Relaxed surfaces of ZrSc3N3 (C2/m)

Miller indices refer to the conventional cell with roughly a = 10.7 Å, b = 3.2 Å, c = 11.1 Å, beta = 100.5°. A slab's termination, or an adsorbate's site, needn't be the most stable one. Unless it was free, the lattice is the bulk crystal's, which may come from another functional.

A (31-2) slab (30 N, 30 Sc and 10 Zr atoms), relaxed in r2SCAN:
70
Lattice="7.2103 0 0 1.4085 11.4547 0 0 0 24.2993" pbc="T T F"
Sc 3.402 3.509 7.497
Sc 2.034 6.525 7.497
N 7.187 0.016 7.589
N 2.869 1.451 7.599
N 1.426 4.323 7.613
Sc 6.577 5.068 7.641
N 7.191 7.142 7.6
N 2.831 8.569 7.582
N 5.721 10.017 7.593
Sc 4.993 0.617 7.683
Sc 0.783 2.058 7.68
Sc 5.008 7.98 7.659
Zr 7.903 9.316 7.728
Zr 3.537 10.718 7.719
N 5.031 0.744 9.845
Sc 1.347 4.276 9.788
N 6.467 5.007 9.833
Sc 7.096 7.163 9.811
N 4.991 7.85 9.844
Zr 7.202 0.004 9.892
Sc 2.866 1.389 9.909
N 0.708 2.173 9.854
Sc 5.835 2.844 9.93
Sc 4.375 5.739 9.913
Sc 2.857 8.616 9.892
N 7.893 9.264 9.87
Zr 5.72 10.01 9.909
N 3.561 10.736 9.863
N 0 0 12.15
N 2.876 1.484 12.105
N 5.775 2.903 12.131
Sc 6.388 4.998 12.064
N 4.309 5.727 12.15
Sc 4.943 7.886 12.052
Sc 7.904 9.366 12.134
Zr 3.585 10.728 12.138
Zr 5.034 0.726 12.162
Sc 0.715 2.089 12.166
Sc 3.676 3.569 12.247
Sc 2.231 6.457 12.236
N 2.844 8.551 12.168
N 5.743 9.971 12.194
N 5.058 0.719 14.436
Zr 2.899 1.445 14.391
N 0.726 2.19 14.429
Sc 5.762 2.839 14.408
Sc 4.243 5.715 14.386
Sc 2.784 8.61 14.369
N 7.911 9.282 14.445
Sc 5.753 10.066 14.39
Zr 1.417 11.45 14.407
N 3.628 3.605 14.456
Sc 1.523 4.292 14.488
N 2.152 6.447 14.466
Sc 7.272 7.179 14.511
N 3.587 10.711 14.454
Zr 5.082 0.737 16.58
Zr 0.716 2.139 16.571
Sc 3.611 3.474 16.64
Sc 7.836 9.396 16.619
Sc 3.625 10.838 16.616
N 2.898 1.438 16.707
N 5.788 2.885 16.717
N 1.428 4.312 16.699
Sc 2.041 6.387 16.658
N 7.192 7.132 16.686
N 5.75 10.003 16.7
N 1.432 11.438 16.71
Sc 6.585 4.93 16.802
Sc 5.217 7.945 16.802

A (102) slab (30 N, 30 Sc and 10 Zr atoms), relaxed in r2SCAN:
70
Lattice="3.2166 0 0 0 25.8679 0 0 0 24.1665" pbc="T T F"
N 1.608 14.504 7.535
Sc 0 15.967 7.501
Sc 0 22.745 7.535
N 1.608 1.626 7.613
N 1.608 4.801 7.621
N 1.608 8.009 7.612
Sc 0 9.422 7.637
Sc 0 12.982 7.62
Sc 0 19.658 7.55
N 1.608 21.083 7.566
N 1.608 24.27 7.554
Zr 0 0.004 7.7
Zr 0 3.205 7.743
Sc 0 6.353 7.706
N 0 19.445 9.713
N 0 9.652 9.777
N 0 12.872 9.753
Sc 1.608 14.4 9.797
Sc 1.608 17.901 9.76
Sc 1.608 20.961 9.774
N 0 25.853 9.831
Sc 1.608 1.601 9.872
N 0 3.194 9.888
Zr 1.608 4.827 9.948
N 0 6.426 9.888
Zr 1.608 8.031 9.91
Sc 1.608 11.259 9.867
Sc 1.608 24.338 9.861
N 1.608 17.766 11.941
N 1.608 14.546 11.986
Sc 0 16.144 12.05
Sc 0 19.272 11.999
Sc 0 25.741 12.034
Sc 0 6.454 12.117
Zr 0 9.681 12.108
N 1.608 11.299 12.083
Zr 0 12.917 12.059
Sc 0 22.724 12.132
N 1.608 24.233 12.083
Sc 0 3.326 12.167
N 1.608 4.832 12.226
N 1.608 8.051 12.181
Zr 1.608 17.771 14.218
Sc 1.608 11.339 14.3
Zr 1.608 14.567 14.256
N 0 16.172 14.278
N 0 19.404 14.278
Sc 1.608 20.997 14.295
N 0 22.613 14.336
Sc 1.608 24.128 14.306
Sc 1.608 1.637 14.393
Sc 1.608 4.697 14.407
Sc 1.608 8.198 14.37
N 0 9.725 14.413
N 0 12.946 14.389
N 0 3.152 14.453
Zr 0 19.392 16.423
Sc 0 9.615 16.546
Sc 0 13.176 16.53
Sc 0 16.244 16.46
N 1.608 17.797 16.546
Zr 0 22.594 16.467
N 1.608 1.515 16.601
Sc 0 2.94 16.616
N 1.608 8.094 16.631
N 1.608 14.589 16.554
N 1.608 20.972 16.554
N 1.608 24.196 16.612
Sc 0 25.72 16.631
Sc 0 6.63 16.665

A (001) slab (6 N, 6 Sc and 2 Zr atoms), relaxed in r2SCAN with the first 5 atoms held:
14
Lattice="3.2166 0 0 -1.6083 5.358 0 0 0 24.5106" pbc="T T F"
N 0 0 10.861
Zr 0 3.887 11.547
N 1.608 2.427 12.267
Sc 0 0.959 12.849
N 0 4.872 13.616
Sc 0 1.804 7.571
N 1.608 0.553 8.163
Sc 1.608 4.422 8.832
N 0 2.926 9.415
Zr 1.608 1.49 10.203
Sc 1.608 3.482 14.212
Sc 1.608 0.326 15.681
N 1.608 4.303 16.294
Sc 0 3.04 16.951

A (101) slab (18 N, 18 Sc and 6 Zr atoms), relaxed in r2SCAN:
42
Lattice="3.2166 0 0 0 16.7775 0 0 0 26.2767" pbc="T T F"
Sc 0 5.247 7.588
N 1.608 6.599 7.996
Sc 0 8.19 8.404
N 1.608 9.647 8.817
Sc 1.608 2.889 9.183
Zr 0 11.147 9.379
N 0 4.393 9.611
N 1.608 12.722 9.728
Sc 1.608 5.833 10.07
Zr 0 14.208 10.253
N 1.608 15.746 10.557
Sc 0 0.488 10.922
Sc 1.608 9.094 11.045
N 1.608 2.132 11.267
N 0 10.563 11.425
Sc 0 3.561 11.705
Sc 1.608 12.111 11.906
N 0 13.655 12.327
Sc 0 6.922 12.769
Zr 1.608 15.228 12.81
N 0 0 13.138
N 1.608 8.389 13.138
Zr 1.608 1.55 13.467
Sc 0 9.856 13.508
N 0 3.122 13.95
Sc 1.608 4.666 14.371
Sc 0 13.216 14.571
N 0 6.214 14.851
N 1.608 14.645 15.01
Sc 1.608 7.684 15.232
Sc 0 16.289 15.354
N 1.608 1.031 15.72
Zr 0 2.569 16.024
Sc 1.608 10.945 16.207
N 1.608 4.055 16.549
N 0 12.385 16.666
Zr 0 5.631 16.897
Sc 1.608 13.889 17.094
N 1.608 7.13 17.46
Sc 0 8.588 17.872
N 1.608 10.178 18.281
Sc 0 11.53 18.688

A (203) slab (24 N, 24 Sc and 8 Zr atoms), relaxed in r2SCAN with the first 22 atoms held:
56
Lattice="3.2166 0 0 -1.6083 21.1331 0 0 0 25.6655" pbc="T T F"
N 0 13.312 10.812
Zr 1.608 14.933 10.951
N 0 16.547 11.124
Zr 1.608 18.161 11.298
N 0 19.783 11.437
Sc 0 0.207 11.697
N 1.608 1.841 11.788
Sc 0 3.326 11.978
Sc 0 6.758 12.395
N 1.608 8.274 12.509
Sc 0 9.789 12.624
Sc 0 13.221 13.041
N 1.608 14.706 13.231
Sc 0 16.34 13.322
N 1.608 17.898 13.582
Zr 0 19.519 13.721
N 0 0 13.895
Zr 1.608 1.614 14.068
N 0 3.235 14.207
Sc 1.608 4.793 14.468
N 0 6.427 14.559
Sc 1.608 7.912 14.748
Sc 0 4.224 7.577
N 1.608 5.619 7.733
Sc 0 7.267 7.873
N 1.608 8.78 8.026
Zr 0 10.359 8.316
N 1.608 11.984 8.375
Zr 0 13.552 8.652
N 1.608 15.169 8.669
Sc 0 16.719 8.939
N 1.608 18.398 9.048
Sc 0 19.814 9.234
Sc 1.608 2.167 9.6
N 0 3.705 9.703
Sc 1.608 5.225 9.917
Sc 1.608 8.614 10.318
N 0 10.128 10.437
Sc 1.608 11.733 10.62
Sc 1.608 11.294 15.105
N 0 12.796 15.299
Sc 1.608 14.333 15.402
Sc 1.608 17.803 15.782
N 0 19.303 16.027
Sc 1.608 20.985 16.165
N 1.608 1.425 16.32
Zr 0 3.009 16.391
N 1.608 4.568 16.684
Zr 0 6.193 16.721
N 1.608 7.781 17.023
Sc 0 9.295 17.181
N 1.608 10.952 17.285
Sc 0 12.372 17.439
Sc 0 15.916 17.876
N 1.608 17.354 17.986
Sc 0 18.889 18.107
